Relaxed surfaces of V2O5 (C2/m)

Miller indices refer to the conventional cell with roughly a = 11.7 Å, b = 3.6 Å, c = 9.1 Å, beta = 113.9°. A slab's termination, or an adsorbate's site, needn't be the most stable one. Unless it was free, the lattice is the bulk crystal's, which may come from another functional.

A (001) slab (20 O and 8 V atoms), relaxed in r2SCAN:
28
Lattice="3.5912 0 0 -1.7956 5.8122 0 0 0 29.6382" pbc="T T F"
O 0 2.463 7.284
O 1.796 5.218 7.307
V 0 2.62 8.832
V 1.796 5.058 8.856
O 1.796 3.03 9.249
O 0 4.595 9.174
O 0 0.935 9.48
O 1.796 4.88 11.407
O 0 2.784 11.644
O 1.796 1.22 11.719
V 0 0.756 12.033
V 1.796 3.197 12.06
O 0 0.59 13.582
O 1.796 3.359 13.607
O 0 5.392 16.031
O 0 2.348 16.057
V 0 2.182 17.605
V 0 5.553 17.578
O 1.796 1.718 17.919
O 0 0.154 17.994
O 0 3.87 18.231
O 0 2.003 20.158
O 0 5.721 20.389
O 1.796 4.155 20.465
V 0 0.318 20.807
V 0 3.692 20.782
O 0 3.533 22.331
O 0 0.475 22.354

A (001) slab (20 O and 8 V atoms), relaxed in r2SCAN:
28
Lattice="3.5912 0 0 -1.7956 5.8122 0 0 0 30.1503" pbc="T T F"
O 1.796 1.936 7.285
O 0 4.068 7.53
O 1.796 5.62 7.536
V 1.796 0.261 7.935
V 1.796 3.612 7.929
O 1.796 0.408 9.484
O 1.796 3.465 9.477
O 0 2.455 11.914
O 1.796 5.224 11.942
V 0 2.617 13.461
V 1.796 5.057 13.49
O 0 4.593 13.804
O 1.796 3.028 13.877
O 0 0.934 14.115
O 1.796 4.878 16.035
O 1.796 1.22 16.347
O 0 2.784 16.273
V 0 0.755 16.66
V 1.796 3.196 16.689
O 0 0.589 18.208
O 1.796 3.357 18.236
O 0 2.348 20.673
O 0 5.404 20.667
V 0 2.2 22.221
V 0 5.551 22.215
O 0 0.192 22.615
O 1.796 1.745 22.62
O 0 3.876 22.866

A (101) slab (40 O and 16 V atoms), relaxed in r2SCAN:
56
Lattice="3.5912 0 0 0 16.9922 0 0 0 31.305" pbc="T T F"
O 0 14.089 8.296
O 1.796 9.508 8.579
O 1.796 12.327 9.198
V 0 12.951 9.369
V 1.796 10.428 9.835
O 0 10.951 10.038
O 1.796 6.897 10.262
O 0 13.69 10.951
O 1.796 9.344 11.289
O 0 4.572 11.68
V 1.796 7.595 11.655
O 0 7.364 12.178
O 1.796 12.104 12.312
V 0 12.67 12.452
V 0 5.51 12.92
O 1.796 6.075 13.071
O 0 10.81 13.157
O 0 1.965 13.288
O 0 13.665 13.648
V 1.796 10.557 13.662
O 1.796 8.785 13.951
O 0 4.399 14.35
V 0 2.636 14.694
O 1.796 16.602 14.685
O 1.796 11.184 15.087
O 1.796 2.399 15.204
O 0 7.097 15.221
V 1.796 7.659 15.369
V 1.796 0.535 15.936
O 0 1.098 16.084
O 1.796 5.796 16.101
O 1.796 14.003 16.218
V 0 5.559 16.611
O 1.796 8.585 16.62
O 0 3.796 16.955
O 1.796 16.402 17.354
V 1.796 14.63 17.643
O 0 11.522 17.657
O 0 6.23 18.017
O 0 14.376 18.148
O 1.796 2.12 18.234
V 0 2.684 18.385
V 0 12.516 18.853
O 1.796 13.083 18.993
O 0 0.831 19.127
O 0 3.623 19.625
V 1.796 0.6 19.65
O 1.796 15.843 20.016
O 0 11.497 20.354
O 1.796 1.298 21.043
O 0 14.235 21.267
V 1.796 14.759 21.47
V 0 12.236 21.936
O 1.796 12.86 22.107
O 1.796 15.679 22.726
O 0 11.098 23.009

A (201) slab (30 O and 12 V atoms), relaxed in r2SCAN:
42
Lattice="3.5912 0 0 1.7956 12.3788 0 0 0 30.4909" pbc="T T F"
O 1.796 12.11 7.729
O 3.591 10.621 9.035
V 1.796 11.269 9.048
O 3.591 7.737 9.131
V 3.591 8.938 10.121
O 1.796 9.495 10.189
O 1.796 12.373 10.399
O 3.591 5.622 11.412
O 3.591 8.245 11.797
O 3.591 11.167 12.106
V 1.796 11.75 12.106
V 3.591 6.644 12.589
O 3.591 0.629 13.022
O 1.796 6.546 13.152
O 1.796 10.121 13.244
O 1.796 3.724 13.347
V 3.591 9.997 13.797
V 1.796 4.932 14.327
O 3.591 5.514 14.338
O 3.591 8.35 14.508
O 3.591 10.955 15.025
O 1.796 1.584 15.466
O 1.796 4.188 15.983
O 1.796 7.025 16.153
V 3.591 7.606 16.164
V 1.796 2.541 16.693
O 3.591 8.815 17.144
O 3.591 2.417 17.247
O 3.591 5.993 17.339
O 1.796 11.909 17.469
V 1.796 5.895 17.902
V 3.591 0.788 18.385
O 1.796 1.371 18.385
O 1.796 4.293 18.693
O 1.796 6.917 19.079
O 3.591 0.165 20.092
O 3.591 3.044 20.302
V 1.796 3.6 20.37
V 3.591 1.27 21.442
O 1.796 4.802 21.36
O 1.796 1.918 21.456
O 3.591 0.428 22.762
